Relaxed structures from a DFT study of GaMe3 adsorbed on bare In0.5Ga0.5As(110)

They can include metastable forms and reference structures, such as a clean host or a free molecule. Learned potentials proposed many of the starting structures, and made any amorphous part.

A slab (As30C3Ga16H9In15), relaxed in r2SCAN+rVV10 with the first 24 atoms held:
73
Lattice="10.1604 0 0 -0.0606 14.3474 0 0 0 30" pbc="T T F"
As 9.29 2.441 5
As 2.495 7.223 5.001
As 5.863 12.005 5.002
As 2.868 0.101 5.187
As 6.235 4.884 5.186
As 9.6 9.665 5.185
In 0.324 0.246 5.726
In 3.692 5.027 5.726
In 7.057 9.808 5.729
Ga 7.025 2.679 5.833
Ga 0.23 7.46 5.834
Ga 3.598 12.243 5.835
As 5.894 1.146 7.337
In 0.028 3.471 7.277
As 9.26 5.927 7.338
In 3.393 8.253 7.279
As 2.467 10.711 7.339
In 6.761 13.036 7.279
Ga 3.418 1.101 7.382
Ga 6.785 5.884 7.382
Ga -0.008 10.668 7.379
As 2.648 3.445 7.492
As 6.013 8.226 7.495
As 9.381 13.01 7.493
As 5.931 4.775 9.447
As 9.298 9.535 9.429
As 2.493 14.334 9.432
In 6.842 2.318 9.483
As 9.467 2.276 9.538
Ga 3.446 4.694 9.482
In 0.052 7.074 9.499
As 2.678 7.056 9.532
Ga 6.815 9.46 9.491
As 6.045 11.829 9.533
In 3.421 11.881 9.48
Ga 0.013 14.26 9.479
As 2.571 3.562 11.48
As 5.91 8.292 11.483
As 9.261 13.061 11.451
As 6.043 1.004 11.611
Ga 0.115 3.494 11.553
Ga 3.444 8.24 11.586
As 2.65 10.59 11.618
Ga 6.795 13.01 11.591
In 3.416 1.085 11.678
In 6.799 5.825 11.73
As 9.438 5.814 11.672
In 0.022 10.61 11.681
Ga 7.013 2.592 13.148
Ga 3.71 12.157 13.13
In 0.326 0.147 13.247
Ga 0.37 7.407 13.166
In 7.042 9.815 13.245
In 3.59 4.971 13.437
As 9.394 2.473 13.646
As 2.716 7.424 13.769
As 6.049 12.163 13.788
As 6.128 4.647 14.013
As 9.513 9.454 13.974
As 2.733 14.217 13.972
H 1.602 4.533 14.447
H 2.475 2.96 14.834
C 1.995 3.861 15.215
H 9.23 5.656 15.351
Ga 0.132 3.388 15.942
H 2.569 4.377 15.985
C 9.301 5.061 16.267
H 0.696 0.982 16.644
H 8.284 4.889 16.62
C 0.044 1.761 17.046
H 9.825 5.66 17.017
H 9.187 1.37 17.098
H 0.373 1.976 18.065

A slab (As30C3Ga16H9In15), relaxed in r2SCAN+rVV10 with the first 24 atoms held:
73
Lattice="10.1604 0 0 -0.0606 14.3474 0 0 0 30" pbc="T T F"
As 9.29 2.441 5
As 2.495 7.223 5.001
As 5.863 12.005 5.002
As 2.868 0.101 5.187
As 6.235 4.884 5.186
As 9.6 9.665 5.185
In 0.324 0.246 5.726
In 3.692 5.027 5.726
In 7.057 9.808 5.729
Ga 7.025 2.679 5.833
Ga 0.23 7.46 5.834
Ga 3.598 12.243 5.835
As 5.894 1.146 7.337
In 0.028 3.471 7.277
As 9.26 5.927 7.338
In 3.393 8.253 7.279
As 2.467 10.711 7.339
In 6.761 13.036 7.279
Ga 3.418 1.101 7.382
Ga 6.785 5.884 7.382
Ga -0.008 10.668 7.379
As 2.648 3.445 7.492
As 6.013 8.226 7.495
As 9.381 13.01 7.493
As 5.923 4.77 9.44
As 9.298 9.552 9.434
As 2.496 14.328 9.437
In 6.845 2.317 9.48
As 9.47 2.27 9.536
Ga 3.44 4.695 9.486
In 0.063 7.1 9.471
As 2.685 7.058 9.534
Ga 6.817 9.463 9.491
As 6.042 11.831 9.535
In 3.414 11.867 9.493
Ga 0.015 14.252 9.485
Ga 0.088 3.515 11.543
As 2.552 3.546 11.492
As 5.912 8.298 11.481
As 9.266 13.053 11.46
As 6.05 1.005 11.613
As 9.45 5.843 11.604
Ga 3.448 8.226 11.601
As 2.635 10.57 11.634
Ga 6.8 13.007 11.595
In 3.423 1.075 11.687
In 6.828 5.839 11.693
In 0.004 10.583 11.721
Ga 7.025 2.594 13.143
Ga 3.706 12.143 13.132
In 0.343 0.148 13.241
In 3.641 5.028 13.345
Ga 0.281 7.293 13.34
In 7.037 9.805 13.265
As 9.404 2.478 13.648
As 2.702 7.413 13.778
As 6.044 12.159 13.787
As 6.143 4.659 13.986
As 9.495 9.443 14.013
As 2.742 14.208 13.98
H 0.414 5.518 14.335
H 2.287 3.214 14.573
H 8.866 5.805 14.932
C 9.907 5.634 15.196
C 2.065 3.467 15.619
Ga 0.087 3.712 15.795
H 2.547 4.414 15.891
H 0.135 6.339 15.93
H 2.508 2.677 16.228
H 8.099 3.131 17.061
C 9.16 2.957 17.243
H 9.325 1.883 17.338
H 9.423 3.425 18.194

A slab (As30C3Ga16H9In15), relaxed in r2SCAN+rVV10 with the first 24 atoms held:
73
Lattice="10.1604 0 0 -0.0606 14.3474 0 0 0 30" pbc="T T F"
As 9.29 2.441 5
As 2.495 7.223 5.001
As 5.863 12.005 5.002
As 2.868 0.101 5.187
As 6.235 4.884 5.186
As 9.6 9.665 5.185
In 0.324 0.246 5.726
In 3.692 5.027 5.726
In 7.057 9.808 5.729
Ga 7.025 2.679 5.833
Ga 0.23 7.46 5.834
Ga 3.598 12.243 5.835
As 5.894 1.146 7.337
In 0.028 3.471 7.277
As 9.26 5.927 7.338
In 3.393 8.253 7.279
As 2.467 10.711 7.339
In 6.761 13.036 7.279
Ga 3.418 1.101 7.382
Ga 6.785 5.884 7.382
Ga -0.008 10.668 7.379
As 2.648 3.445 7.492
As 6.013 8.226 7.495
As 9.381 13.01 7.493
As 5.93 4.752 9.431
As 9.287 9.551 9.429
As 2.504 14.341 9.447
In 6.847 2.292 9.498
As 9.472 2.275 9.531
Ga 3.447 4.677 9.491
As 2.678 7.046 9.533
In 0.052 7.098 9.48
Ga 6.807 9.477 9.48
As 6.039 11.841 9.539
In 3.414 11.884 9.484
Ga 0.019 14.26 9.482
As 2.541 3.51 11.483
As 5.894 8.279 11.452
As 9.303 13.127 11.479
Ga 0.075 3.458 11.588
As 9.443 5.808 11.619
Ga 3.428 8.227 11.591
As 2.612 10.568 11.611
Ga 6.847 13.06 11.553
In 3.432 1.044 11.731
As 6.071 1.033 11.671
In 6.815 5.827 11.684
In -0.015 10.651 11.677
Ga 0.342 7.376 13.131
Ga 3.581 12.157 13.148
Ga 7.161 2.622 13.171
In 3.673 5.032 13.246
In 7.061 9.714 13.246
In 0.221 0.186 13.438
As 5.962 12.038 13.646
As 9.508 2.64 13.771
As 2.681 7.381 13.788
As 6.144 4.671 13.976
As 9.526 9.437 13.973
As 2.697 14.212 14.011
H 8.332 14.094 14.433
H 9.191 12.517 14.843
H 5.884 0.907 15.248
C 8.718 13.428 15.209
Ga 6.841 12.995 15.928
H 9.29 13.947 15.979
C 5.95 0.354 16.192
H 4.932 0.225 16.561
H 7.321 10.588 16.695
H 6.497 0.975 16.907
C 6.709 11.407 17.08
H 5.677 11.061 17.159
H 7.062 11.642 18.087

A slab (As30C3Ga16H9In15), relaxed in r2SCAN+rVV10 with the first 24 atoms held:
73
Lattice="10.1604 0 0 -0.0606 14.3474 0 0 0 30" pbc="T T F"
As 9.29 2.441 5
As 2.495 7.223 5.001
As 5.863 12.005 5.002
As 2.868 0.101 5.187
As 6.235 4.884 5.186
As 9.6 9.665 5.185
In 0.324 0.246 5.726
In 3.692 5.027 5.726
In 7.057 9.808 5.729
Ga 7.025 2.679 5.833
Ga 0.23 7.46 5.834
Ga 3.598 12.243 5.835
As 5.894 1.146 7.337
In 0.028 3.471 7.277
As 9.26 5.927 7.338
In 3.393 8.253 7.279
As 2.467 10.711 7.339
In 6.761 13.036 7.279
Ga 3.418 1.101 7.382
Ga 6.785 5.884 7.382
Ga -0.008 10.668 7.379
As 2.648 3.445 7.492
As 6.013 8.226 7.495
As 9.381 13.01 7.493
As 5.925 4.768 9.438
As 9.287 9.539 9.423
As 2.5 14.327 9.436
In 6.844 2.311 9.482
As 9.469 2.278 9.531
Ga 3.441 4.691 9.484
In 0.056 7.083 9.491
As 2.681 7.057 9.542
Ga 6.801 9.468 9.493
As 6.047 11.833 9.533
In 3.423 11.867 9.492
Ga 0.015 14.265 9.478
As 2.53 3.516 11.471
As 5.919 8.315 11.49
As 9.258 13.12 11.473
As 6.069 1.008 11.618
Ga 0.066 3.453 11.592
As 9.427 5.794 11.635
Ga 3.452 8.235 11.604
As 2.647 10.581 11.645
In 0.018 10.684 11.626
Ga 6.794 13.01 11.595
In 3.446 1.063 11.689
In 6.799 5.848 11.698
Ga 7.13 2.577 13.127
Ga 0.35 7.361 13.134
Ga 3.718 12.165 13.147
In 3.668 5.02 13.242
In 0.315 0.261 13.251
In 6.982 9.752 13.377
As 9.469 2.601 13.788
As 2.68 7.362 13.794
As 6.064 12.167 13.785
As 9.578 9.468 13.892
As 6.134 4.62 13.962
As 2.725 14.22 13.97
H 5.783 7.532 14.687
H 8.665 6.244 15.173
H 5.268 9.158 15.215
C 5.998 8.358 15.366
Ga 7.96 8.587 15.968
C 8.829 6.829 16.083
H 9.902 6.935 16.259
H 5.753 7.982 16.371
H 7.817 11.035 16.715
H 8.408 6.25 16.91
C 8.189 10.116 17.17
H 9.238 10.258 17.432
H 7.624 9.945 18.091

A slab (As30C3Ga16H9In15), relaxed in r2SCAN+rVV10 with the first 24 atoms held:
73
Lattice="10.1604 0 0 -0.0606 14.3474 0 0 0 30" pbc="T T F"
As 9.29 2.441 5
As 2.495 7.223 5.001
As 5.863 12.005 5.002
As 2.868 0.101 5.187
As 6.235 4.884 5.186
As 9.6 9.665 5.185
In 0.324 0.246 5.726
In 3.692 5.027 5.726
In 7.057 9.808 5.729
Ga 7.025 2.679 5.833
Ga 0.23 7.46 5.834
Ga 3.598 12.243 5.835
As 5.894 1.146 7.337
In 0.028 3.471 7.277
As 9.26 5.927 7.338
In 3.393 8.253 7.279
As 2.467 10.711 7.339
In 6.761 13.036 7.279
Ga 3.418 1.101 7.382
Ga 6.785 5.884 7.382
Ga -0.008 10.668 7.379
As 2.648 3.445 7.492
As 6.013 8.226 7.495
As 9.381 13.01 7.493
As 5.931 4.756 9.426
As 9.285 9.544 9.432
As 2.496 14.342 9.444
In 6.856 2.303 9.486
As 9.48 2.278 9.535
Ga 3.452 4.672 9.495
As 2.672 7.042 9.53
In 0.045 7.081 9.492
Ga 6.805 9.473 9.479
As 6.043 11.839 9.54
In 3.418 11.894 9.474
Ga 0.011 14.264 9.491
As 5.892 8.235 11.425
As 2.551 3.521 11.49
Ga 6.828 13.137 11.509
As 9.292 13.12 11.52
Ga 0.081 3.442 11.61
As 9.422 5.785 11.629
Ga 3.427 8.21 11.591
As 2.607 10.555 11.589
In 3.51 1.073 11.674
As 6.122 1.106 11.657
In 6.788 5.755 11.723
In -0.017 10.64 11.679
Ga 0.344 7.342 13.126
Ga 3.528 12.153 13.124
In 7.093 9.626 13.208
In 0.301 0.338 13.297
In 3.693 5.014 13.286
As 5.931 11.957 13.547
Ga 7.032 2.416 13.612
As 9.505 2.674 13.796
As 2.677 7.373 13.784
As 6.144 4.686 14.026
As 9.54 9.413 13.978
As 2.721 14.232 13.971
H 7.199 0.264 14.575
H 9.099 12.634 14.868
C 6.599 1.054 15.049
H 5.531 0.839 15.051
Ga 6.69 12.933 15.698
C 8.644 12.776 15.853
H 6.983 1.327 16.03
H 9.056 13.674 16.32
H 8.927 11.914 16.461
H 4.381 13.304 16.704
C 5.325 12.919 17.088
H 5.166 11.895 17.436
H 5.638 13.527 17.938

A slab (As30C3Ga16H9In15), relaxed in r2SCAN+rVV10 with the first 24 atoms held:
73
Lattice="10.1604 0 0 -0.0606 14.3474 0 0 0 30" pbc="T T F"
As 9.29 2.441 5
As 2.495 7.223 5.001
As 5.863 12.005 5.002
As 2.868 0.101 5.187
As 6.235 4.884 5.186
As 9.6 9.665 5.185
In 0.324 0.246 5.726
In 3.692 5.027 5.726
In 7.057 9.808 5.729
Ga 7.025 2.679 5.833
Ga 0.23 7.46 5.834
Ga 3.598 12.243 5.835
As 5.894 1.146 7.337
In 0.028 3.471 7.277
As 9.26 5.927 7.338
In 3.393 8.253 7.279
As 2.467 10.711 7.339
In 6.761 13.036 7.279
Ga 3.418 1.101 7.382
Ga 6.785 5.884 7.382
Ga -0.008 10.668 7.379
As 2.648 3.445 7.492
As 6.013 8.226 7.495
As 9.381 13.01 7.493
As 5.926 4.759 9.425
As 9.287 9.55 9.431
As 2.499 14.329 9.44
In 6.822 2.298 9.513
As 9.453 2.253 9.506
Ga 3.447 4.685 9.487
As 2.673 7.048 9.534
In 0.049 7.094 9.482
Ga 6.799 9.479 9.487
In 3.432 11.874 9.482
As 6.055 11.852 9.547
Ga 0.019 14.245 9.489
Ga 0.105 3.487 11.479
As 2.563 3.516 11.489
As 5.903 8.27 11.452
As 9.253 13.087 11.483
As 9.416 5.799 11.621
Ga 3.44 8.234 11.585
As 2.638 10.576 11.621
Ga 6.765 13.068 11.616
In 3.499 1.052 11.673
As 6.108 1.076 11.686
In 6.78 5.79 11.703
In 0.009 10.629 11.683
Ga 0.323 7.386 13.119
Ga 3.732 12.115 13.133
In 0.419 0.146 13.243
In 7.027 9.787 13.21
In 3.678 5.053 13.275
As 9.34 2.429 13.523
Ga 6.774 2.358 13.72
As 2.654 7.391 13.779
As 6.058 12.121 13.795
As 6.125 4.717 13.991
As 9.492 9.429 13.953
As 2.796 14.186 13.981
H 2.712 2.787 14.892
Ga 0.359 3.885 15.039
H 8.833 5.838 15.038
H 6.944 0.376 15.361
C 6.454 1.35 15.385
H 5.382 1.192 15.517
C 2.151 3.358 15.636
C 9.583 5.455 15.731
H 2.736 4.213 15.984
H 0.123 6.244 16.011
H 6.832 1.927 16.231
H 2.023 2.688 16.495
H 9.043 5.151 16.634

A slab (As30C3Ga16H9In15), relaxed in r2SCAN+rVV10 with the first 24 atoms held:
73
Lattice="10.1604 0 0 -0.0606 14.3474 0 0 0 30" pbc="T T F"
As 9.29 2.441 5
As 2.495 7.223 5.001
As 5.863 12.005 5.002
As 2.868 0.101 5.187
As 6.235 4.884 5.186
As 9.6 9.665 5.185
In 0.324 0.246 5.726
In 3.692 5.027 5.726
In 7.057 9.808 5.729
Ga 7.025 2.679 5.833
Ga 0.23 7.46 5.834
Ga 3.598 12.243 5.835
As 5.894 1.146 7.337
In 0.028 3.471 7.277
As 9.26 5.927 7.338
In 3.393 8.253 7.279
As 2.467 10.711 7.339
In 6.761 13.036 7.279
Ga 3.418 1.101 7.382
Ga 6.785 5.884 7.382
Ga -0.008 10.668 7.379
As 2.648 3.445 7.492
As 6.013 8.226 7.495
As 9.381 13.01 7.493
As 5.911 4.722 9.392
As 9.287 9.552 9.438
As 2.568 0.002 9.454
In 6.858 2.27 9.511
As 9.478 2.263 9.525
Ga 3.429 4.682 9.49
As 2.668 7.048 9.533
In 0.044 7.094 9.485
Ga 6.8 9.491 9.475
In 3.421 11.89 9.48
As 6.044 11.851 9.54
Ga 0.02 14.246 9.497
As 2.539 3.502 11.479
As 5.886 8.304 11.451
As 9.26 13.101 11.5
Ga 0.059 3.403 11.604
As 9.435 5.771 11.62
In 6.816 5.855 11.565
Ga 3.421 8.258 11.569
As 2.631 10.594 11.623
Ga 6.78 13.063 11.595
In 3.519 1.052 11.715
As 6.135 1.067 11.686
In 0.003 10.647 11.691
Ga 0.273 7.392 13.112
Ga 3.708 12.153 13.139
In 3.529 5.114 13.238
In 7.002 9.822 13.22
In 0.339 0.259 13.262
Ga 7.12 2.159 13.702
As 6.027 4.505 13.718
As 9.54 2.597 13.797
As 2.608 7.452 13.785
As 6.041 12.152 13.785
As 9.464 9.432 13.956
As 2.737 14.197 13.976
H 5.346 8.098 14.815
H 9.474 5.36 15.071
Ga 7.038 6.17 15.142
H 5.366 1.279 15.362
C 6.453 1.366 15.379
H 6.877 0.369 15.513
C 5.978 7.744 15.634
C 8.836 5.825 15.826
H 6.622 8.548 15.998
H 6.754 1.995 16.219
H 9.292 6.745 16.195
H 5.29 7.474 16.442
H 8.772 5.111 16.653

The free adsorbate (C3GaH9), relaxed in r2SCAN+rVV10:
13
C3GaH9
Ga -0.009 0 -0.004
C -0.417 -1.708 0.867
H -1.431 -1.755 1.264
H 0.279 -1.873 1.694
H -0.276 -2.538 0.172
C 1.671 0.207 -0.992
H 2.112 1.192 -0.831
H 1.466 0.125 -2.064
H 2.407 -0.556 -0.738
C -1.263 1.502 0.121
H -1.068 2.276 -0.621
H -2.298 1.169 0.023
H -1.172 1.961 1.11
